Relaxed point defects in LaCuO2 (P63/mmc)

Each is one defect in a periodic cell, named by the atoms that it adds and removes. Nearby atoms may have rearranged, and its site needn't be the most stable one. Unless it was free, the lattice is the bulk crystal's, which may come from another functional.

One interstitial O atom (Cu6La6O13, net moment 2 μB), relaxed in r2SCAN with the lattice free:
25
Lattice="-5.7725 -3.3328 -0.0005 5.7726 -3.3329 0.0002 0.0007 0.0004 11.2757" pbc="T T T"
La -0.007 -6.636 0.244
O -3.755 -4.473 1.062
O 3.741 -4.473 1.062
O -0.007 -4.298 1.062
O -0.007 -6.636 2.862
Cu -0.007 -4.607 2.862
Cu -4.022 -4.318 2.862
Cu 4.008 -4.318 2.863
O -3.754 -4.472 4.662
O 3.741 -4.472 4.663
O -0.007 -4.298 4.663
La -0.007 -6.636 5.48
La -1.931 -3.303 5.797
La 1.917 -3.304 5.797
O -1.859 -5.567 6.705
O 1.845 -5.567 6.706
O -0.007 -2.109 6.705
Cu -1.828 -5.585 8.5
Cu 1.815 -5.585 8.5
Cu -0.007 -2.073 8.5
O -1.858 -5.567 10.294
O 1.846 -5.567 10.295
O -0.006 -2.109 10.295
La -1.93 -3.303 11.203
La 1.918 -3.303 11.203
